Relaxed structures: Pm-3m KMgF3(110) on Pnma Sr3SiO(100)

3 cells of KMgF3(110) on 1 of Sr3SiO(100), with [1-11] along [001]; the film is strained by +4.1% and +3.9% in the plane and −2.3% along its normal. The learned potential PET-MAD placed the film on the substrate, for up to three pairs of terminations. DFT then relaxed up to 6 Å on each side of the interface, with the rest of the substrate held and the rest of the film rigid, and the same atoms of each slab alone.

The interface (63 F, 21 K, 21 Mg, 14 O, 14 Si and 42 Sr atoms), relaxed in r2SCAN+rVV10:
175
Lattice="7.1204 0 0 0 10.0566 0 0 0 57.6" pbc="T T F"
Sr 1.285 0.062 6.757
Sr 1.285 4.967 6.756
Sr 3.932 2.515 7.827
O 3.379 0.053 8.048
O 3.379 4.97 8.046
Sr 3.501 7.544 8.073
Si 0.223 7.542 8.189
Si 0.118 2.514 8.303
Sr 5.576 5.193 9.494
Sr 5.574 9.891 9.495
Sr 2.043 0.248 10.109
Sr 2.043 4.779 10.108
Si 3.635 7.543 11.461
O 7.112 0.012 11.605
Sr 6.735 2.515 11.591
O 7.113 5.014 11.604
Sr 0.329 7.543 11.576
Si 3.574 2.515 11.764
Sr 5.162 5.318 13.181
Sr 5.162 9.767 13.181
Sr 1.602 0.29 13.534
Sr 1.602 4.738 13.534
Si 7.096 7.543 15.017
O 3.56 0 15.134
Sr 3.958 2.514 15.09
O 3.56 5.028 15.134
Sr 3.163 7.543 15.179
Si 0.025 2.514 15.251
Sr 5.519 5.318 16.734
Sr 5.519 9.767 16.734
Sr 1.958 0.29 17.088
Sr 1.958 4.738 17.088
Sr 6.723 2.514 18.644
Si 3.585 7.543 18.571
O 0 0 18.688
O 0 5.028 18.688
Sr 0.398 7.543 18.732
Si 3.535 2.514 18.805
Sr 5.162 5.318 20.288
Sr 5.162 9.767 20.288
Sr 1.602 0.29 20.642
Sr 1.602 4.738 20.642
Si 7.096 7.543 22.125
O 3.56 0 22.242
Sr 3.958 2.514 22.197
O 3.56 5.028 22.242
Sr 3.163 7.543 22.286
Si 0.025 2.514 22.359
Sr 5.519 5.318 23.842
Sr 5.519 9.767 23.842
Sr 1.958 0.29 24.195
Sr 1.958 4.738 24.195
Si 3.522 7.52 25.541
O 0.004 5.008 25.814
Sr 0.396 7.518 25.776
O 7.107 10.005 25.803
Si 3.512 2.5 25.943
Sr 6.769 2.471 25.857
Sr 5.017 5.373 27.248
Sr 4.993 9.685 27.247
Sr 1.553 4.778 27.865
Sr 1.524 0.013 27.956
O 3.693 5.007 29.211
Si 6.948 7.436 29.166
O 3.619 9.939 29.232
Sr 3.656 2.473 29.286
Si 7.041 2.307 29.485
Sr 2.963 7.29 29.891
Sr 5.795 4.893 30.542
Sr 5.522 9.774 30.541
F 4.208 3.443 31.849
F 2.035 5.589 31.898
F 4.021 8.332 31.951
K 1.775 2.997 32.56
F 6.568 4.526 33.038
F 4.394 0.802 33.084
Mg 5.38 2.618 33.102
Mg 0.79 6.114 33.201
K 4.13 5.972 33.296
Mg 3.135 9.295 33.328
K 6.727 9.301 33.406
F 1.803 7.83 33.476
F 1.911 0.27 34.45
F 6.643 1.827 34.455
F 6.572 6.867 34.499
F 4.284 3.442 34.574
F 1.847 5.17 34.614
F 4.283 8.535 34.69
Mg 0.737 1.019 35.893
K 4.272 1.008 35.938
Mg 3.064 4.276 35.934
K 6.637 4.297 35.882
F 1.881 2.654 35.978
F 4.27 5.97 35.96
K 1.914 7.629 36.046
Mg 5.467 7.645 35.979
F 6.689 9.347 35.964
F 1.931 0.112 37.267
F 6.635 1.8 37.278
F 4.268 3.456 37.316
F 1.911 5.143 37.332
F 6.671 6.803 37.297
F 4.302 8.471 37.361
F 4.277 0.951 38.69
K 1.903 2.627 38.69
Mg 5.463 2.627 38.69
F 6.65 4.304 38.69
Mg 0.717 5.98 38.69
K 4.277 5.98 38.69
F 1.903 7.656 38.69
Mg 3.09 9.332 38.69
K 6.65 9.332 38.69
F 1.903 0.113 40.055
F 6.65 1.79 40.055
F 4.277 3.466 40.055
F 1.903 5.142 40.055
F 6.65 6.818 40.055
F 4.277 8.494 40.055
Mg 0.717 0.951 41.42
K 4.277 0.951 41.42
F 1.903 2.627 41.42
Mg 3.09 4.304 41.42
K 6.65 4.304 41.42
F 4.277 5.98 41.42
K 1.903 7.656 41.42
Mg 5.463 7.656 41.42
F 6.65 9.332 41.42
F 1.903 0.113 42.785
F 6.65 1.79 42.785
F 4.277 3.466 42.785
F 1.903 5.142 42.785
F 6.65 6.818 42.785
F 4.277 8.494 42.785
F 4.277 0.951 44.15
K 1.903 2.627 44.15
Mg 5.463 2.627 44.15
F 6.65 4.304 44.15
Mg 0.717 5.98 44.15
K 4.277 5.98 44.15
F 1.903 7.656 44.15
Mg 3.09 9.332 44.15
K 6.65 9.332 44.15
F 1.903 0.113 45.515
F 6.65 1.79 45.515
F 4.277 3.466 45.515
F 1.903 5.142 45.515
F 6.65 6.818 45.515
F 4.277 8.494 45.515
Mg 0.705 0.961 46.907
K 4.24 0.979 46.864
F 1.915 2.62 46.901
Mg 3.078 4.313 46.907
K 6.613 4.332 46.864
F 4.288 5.973 46.901
K 1.866 7.684 46.864
Mg 5.452 7.665 46.907
F 6.662 9.325 46.901
F 6.558 1.854 48.118
F 1.811 5.206 48.118
F 4.185 8.558 48.118
F 1.774 0.207 48.446
F 4.147 3.559 48.446
F 6.521 6.912 48.446
Mg 5.497 2.605 49.53
Mg 0.75 5.957 49.53
Mg 3.123 9.309 49.53
F 4.117 1.068 49.593
F 6.49 4.42 49.593
F 1.743 7.773 49.593
K 1.729 2.751 49.835
K 4.103 6.104 49.835
K 6.476 9.456 49.835
F 6.604 1.823 50.814
F 1.857 5.175 50.814
F 4.231 8.527 50.814

The strained slab of Pm-3m KMgF3(110) alone (63 F, 21 K and 21 Mg atoms), relaxed in r2SCAN+rVV10:
105
Lattice="7.1204 0 0 0 10.0566 0 0 0 32" pbc="T T F"
F 6.568 1.734 6.625
F 1.821 5.086 6.625
F 4.194 8.439 6.624
K 1.679 2.672 7.568
K 4.053 6.025 7.566
K 6.425 9.377 7.569
F 4.076 0.981 7.84
F 6.449 4.333 7.84
F 1.703 7.685 7.84
Mg 5.45 2.525 7.889
Mg 0.703 5.877 7.889
Mg 3.076 9.229 7.888
F 1.707 0.14 8.934
F 4.08 3.492 8.935
F 6.453 6.845 8.934
F 6.487 1.792 9.331
F 1.74 5.144 9.331
F 4.114 8.496 9.331
Mg 0.664 0.876 10.498
F 1.869 2.539 10.506
Mg 3.037 4.228 10.498
F 4.242 5.891 10.506
Mg 5.411 7.58 10.498
F 6.615 9.244 10.506
K 4.207 0.888 10.555
K 6.582 4.239 10.557
K 1.837 7.591 10.557
F 1.903 0.001 11.822
F 4.276 3.353 11.822
F 6.65 6.705 11.822
F 6.654 1.674 11.955
F 1.907 5.026 11.955
F 4.28 8.378 11.954
F 4.239 0.865 13.264
K 1.865 2.541 13.264
Mg 5.425 2.541 13.264
F 6.612 4.218 13.264
Mg 0.678 5.894 13.264
K 4.239 5.894 13.264
F 1.865 7.57 13.264
Mg 3.052 9.246 13.264
K 6.612 9.246 13.264
F 1.865 0.027 14.629
F 6.612 1.703 14.629
F 4.239 3.38 14.629
F 1.865 5.056 14.629
F 6.612 6.732 14.629
F 4.239 8.408 14.629
Mg 0.678 0.865 15.994
K 4.239 0.865 15.994
F 1.865 2.541 15.994
Mg 3.052 4.218 15.994
K 6.612 4.218 15.994
F 4.239 5.894 15.994
K 1.865 7.57 15.994
Mg 5.425 7.57 15.994
F 6.612 9.246 15.994
F 1.865 0.027 17.359
F 6.612 1.703 17.359
F 4.239 3.38 17.359
F 1.865 5.056 17.359
F 6.612 6.732 17.359
F 4.239 8.408 17.359
F 4.239 0.865 18.724
K 1.865 2.541 18.724
Mg 5.425 2.541 18.724
F 6.612 4.218 18.724
Mg 0.678 5.894 18.724
K 4.239 5.894 18.724
F 1.865 7.57 18.724
Mg 3.052 9.246 18.724
K 6.612 9.246 18.724
F 1.865 0.027 20.089
F 6.612 1.703 20.089
F 4.239 3.38 20.089
F 1.865 5.056 20.089
F 6.612 6.732 20.089
F 4.239 8.408 20.089
K 4.202 0.893 21.438
K 6.575 4.245 21.438
K 1.828 7.598 21.438
Mg 0.667 0.875 21.481
F 1.877 2.534 21.475
Mg 3.04 4.227 21.481
F 4.25 5.887 21.475
Mg 5.414 7.579 21.481
F 6.624 9.239 21.475
F 6.52 1.768 22.692
F 1.773 5.12 22.692
F 4.147 8.472 22.692
F 1.736 0.121 23.02
F 4.109 3.473 23.02
F 6.483 6.826 23.02
Mg 5.459 2.519 24.105
Mg 0.712 5.871 24.105
Mg 3.085 9.223 24.105
F 4.079 0.982 24.167
F 6.452 4.334 24.167
F 1.705 7.687 24.167
K 1.691 2.665 24.409
K 4.065 6.018 24.409
K 6.438 9.37 24.409
F 6.566 1.736 25.388
F 1.819 5.089 25.388
F 4.193 8.441 25.388
